Relaxed surfaces of Rb4SiO4 (I-4)

Miller indices refer to the conventional cell with roughly a = 8.2 Å, c = 5.8 Å. A slab's termination, or an adsorbate's site, needn't be the most stable one. Unless it was free, the lattice is the bulk crystal's, which may come from another functional.

A (101) slab (12 O, 12 Rb and 3 Si atoms), relaxed in r2SCAN with the first 9 atoms held:
27
Lattice="6.3512 0 0 1.3845 6.1985 0 0 0 28.9974" pbc="T T F"
O 4.747 3.438 12.702
Rb 1.861 3.725 12.745
Rb 5.892 0.92 12.927
Si 4.967 3.98 14.245
O 6.056 5.218 14.296
O 3.521 4.528 14.82
Rb 2.977 1.098 15.012
O 5.543 2.735 15.162
Rb 1.4 3.977 16.295
Rb 5.693 6.033 7.769
O 6.476 1.242 8.361
Rb 2.141 3.168 8.771
O 3.407 5.59 9.136
Si 0.713 0.302 9.581
Rb 5.472 3.184 10.143
O 7.242 5.473 10.101
O 1.19 1.348 10.787
Rb 4.681 6.015 11.533
O 1.892 1.168 17.434
Rb 5.48 1.403 17.51
Rb 4.532 4.879 17.512
O 3.115 3.1 18.891
Si 2.242 1.698 18.957
O 3.16 0.532 19.703
O 0.816 1.928 19.762
Rb 2.208 5.278 20.246
Rb 4.813 2.304 20.883

A (112) slab (16 O, 16 Rb and 4 Si atoms), relaxed in r2SCAN with the first 13 atoms held:
36
Lattice="6.3512 0 0 0 11.2329 0 0 0 26.8766" pbc="T T F"
O 2.474 6.76 11.345
Si 1.385 5.616 11.823
Rb 2.31 2.286 11.923
O 6.29 6.356 12.113
O 1.961 4.876 13.18
Rb 3.246 10.368 13.195
O 6.132 10.089 13.277
Rb 5.746 3.33 13.738
Rb 4.169 6.482 13.682
O 1.089 1.143 13.968
Si 0 0 14.446
Rb 0.926 7.903 14.546
O 4.905 0.74 14.735
Rb 5.527 0.429 7.436
O 3.232 10.505 8.021
Rb 1.664 3.195 8.441
O 3.718 1.664 9.225
Si 2.808 0.258 9.255
O 1.21 0.671 9.253
Rb 3.755 8.352 9.498
Rb 4.617 4.882 10.516
O 1.132 4.463 10.659
O 3.161 10.7 10.669
Rb 5.63 0.812 11.133
Rb 0.724 8.894 11.051
O 0.589 10.531 15.826
O 4.626 4.377 15.857
Rb 1.866 4.727 15.863
Rb 2.643 1.108 16.039
O 6.07 6.621 16.415
Rb 4.814 8.91 16.879
Si 4.968 5.526 17.006
Rb 5.641 2.306 17.239
O 3.591 6.377 17.33
O 5.682 4.745 18.261
Rb 1.32 6.447 18.766
